Relaxed crystal structures

Ba3CaP2Br2 (Cm), relaxed in r2SCAN+rVV10:
{"group": "Cm", "cell": {"a": 15.458, "b": 4.555, "c": 7.904, "beta": 99.81}, "sites": [["Ba", "2a", 0, 0, 0], ["Ba", "2a", 0.2256, 0, 0.7409], ["Ba", "2a", 0.508, 0, 0.4967], ["Ca", "2a", 0.7056, 0, 0.2283], ["P", "2a", 0.1201, 0, 0.3601], ["P", "2a", 0.6137, 0, 0.8772], ["Br", "2a", 0.3514, 0, 0.135], ["Br", "2a", 0.8593, 0, 0.595]]}

BaCaPBr (R3m), relaxed in r2SCAN+rVV10:
{"group": "R3m", "cell": {"a": 4.429, "c": 22.279}, "sites": [["P", "3a", 0, 0, 0], ["Ca", "3a", 0, 0, 0.273], ["Br", "3a", 0, 0, 0.517], ["Ba", "3a", 0, 0, 0.7461]]}

BaMgPBr (P3m1), relaxed in r2SCAN+rVV10:
{"group": "P3m1", "cell": {"a": 4.352, "c": 7.507}, "sites": [["P", "1a", 0, 0, 0], ["Mg", "1b", "1/3", "2/3", 0.8881], ["Br", "1b", "1/3", "2/3", 0.537], ["Ba", "1c", "2/3", "1/3", 0.2532]]}

Mg2PBr (Pna21), relaxed in r2SCAN+rVV10:
{"group": "Pna2_1", "cell": {"a": 7.452, "b": 8.365, "c": 6.84}, "sites": [["P", "4a", 0.1046, 0.1231, 0], ["Br", "4a", 0.088, 0.6244, -0.0004], ["Mg", "4a", 0.058, 0.0981, 0.3511], ["Mg", "4a", 0.0853, 0.6551, 0.4009]]}

BaCaPCl (R3m), relaxed in r2SCAN+rVV10:
{"group": "R3m", "cell": {"a": 4.395, "c": 21.385}, "sites": [["P", "3a", 0, 0, 0], ["Ca", "3a", 0, 0, 0.2703], ["Cl", "3a", 0, 0, 0.5168], ["Ba", "3a", 0, 0, 0.7502]]}

CsTaP2 (I-42d), relaxed in r2SCAN:
{"group": "I-42d", "cell": {"a": 7.346, "c": 10.413}, "sites": [["Cs", "4a", 0, 0, 0], ["Ta", "4b", 0, 0, 0.5], ["P", "8d", 0.4103, 0.25, 0.125]]}

Zn4SbPI2 (I-4), relaxed in r2SCAN:
{"group": "I-4", "cell": {"a": 6.1, "c": 12.193}, "sites": [["I", "2a", 0, 0, 0], ["I", "2c", 0, 0.5, 0.25], ["P", "2b", 0, 0, 0.5], ["Sb", "2d", 0, 0.5, 0.75], ["Zn", "8g", 0.3199, 0.2696, 0.1184]]}

Zn4SbPI2 (I-4), relaxed in r2SCAN+rVV10:
{"group": "I-4", "cell": {"a": 6.053, "c": 12.128}, "sites": [["I", "2a", 0, 0, 0], ["I", "2c", 0, 0.5, 0.25], ["P", "2b", 0, 0, 0.5], ["Sb", "2d", 0, 0.5, 0.75], ["Zn", "8g", 0.3174, 0.2696, 0.1183]]}

Zn4SbPBr2 (I-4), relaxed in r2SCAN:
{"group": "I-4", "cell": {"a": 5.862, "c": 12.078}, "sites": [["Br", "2a", 0, 0, 0], ["Br", "2c", 0, 0.5, 0.25], ["P", "2b", 0, 0, 0.5], ["Sb", "2d", 0, 0.5, 0.75], ["Zn", "8g", 0.3, 0.2698, 0.1182]]}

Hg2PI (I-42d), relaxed in r2SCAN+rVV10:
{"group": "I-42d", "cell": {"a": 6.339, "c": 12.8}, "sites": [["I", "4a", 0, 0, 0], ["P", "4b", 0, 0, 0.5], ["Hg", "8d", 0.3615, 0.25, 0.125]]}

Zn4SbPI2 (Pc), relaxed in r2SCAN+rVV10:
{"group": "Pn", "cell": {"a": 8.518, "b": 7.435, "c": 7.033, "beta": 89.96}, "sites": [["P", "2a", 0.123, 0.8456, 0], ["Sb", "2a", 0.875, 0.6545, 0.4978], ["I", "2a", 0.6249, 0.8441, 0.0008], ["I", "2a", 0.3734, 0.6672, 0.5012], ["Zn", "2a", 0.0982, 0.8073, 0.3211], ["Zn", "2a", 0.6496, 0.8615, 0.4091], ["Zn", "2a", 0.9202, 0.7031, 0.851], ["Zn", "2a", 0.3301, 0.6722, 0.9065]]}

Zn4SbPI2 (R3m), relaxed in r2SCAN+rVV10:
{"group": "R3m", "cell": {"a": 4.155, "c": 42.108}, "sites": [["P", "3a", 0, 0, 0], ["Sb", "3a", 0, 0, 0.7531], ["Zn", "3a", 0, 0, 0.687], ["Zn", "3a", 0, 0, 0.0571], ["Zn", "3a", 0, 0, 0.308], ["Zn", "3a", 0, 0, 0.4505], ["I", "3a", 0, 0, 0.2504], ["I", "3a", 0, 0, 0.5082]]}

Zn2PI (R-3m), relaxed in r2SCAN+rVV10:
{"group": "R-3m", "cell": {"a": 3.997, "c": 41.093}, "sites": [["Zn", "6c", 0, 0, 0.0685], ["Zn", "6c", 0, 0, 0.314], ["P", "6c", 0, 0, 0.3741], ["I", "6c", 0, 0, 0.1275]]}

Zn4SbPI2 (P21), relaxed in r2SCAN+rVV10:
{"group": "P2_1", "cell": {"a": 8.548, "b": 7.017, "c": 7.422, "beta": 90.13}, "sites": [["P", "2a", 0.1163, 0, 0.0895], ["Sb", "2a", 0.3726, 0.0121, 0.5934], ["I", "2a", 0.6317, 0.0068, 0.0773], ["I", "2a", 0.8841, 0.0102, 0.5957], ["Zn", "2a", 0.0734, 0.3183, 0.0433], ["Zn", "2a", 0.3894, 0.3717, 0.562], ["Zn", "2a", 0.6744, 0.4098, 0.0838], ["Zn", "2a", 0.8473, 0.4156, 0.6157]]}
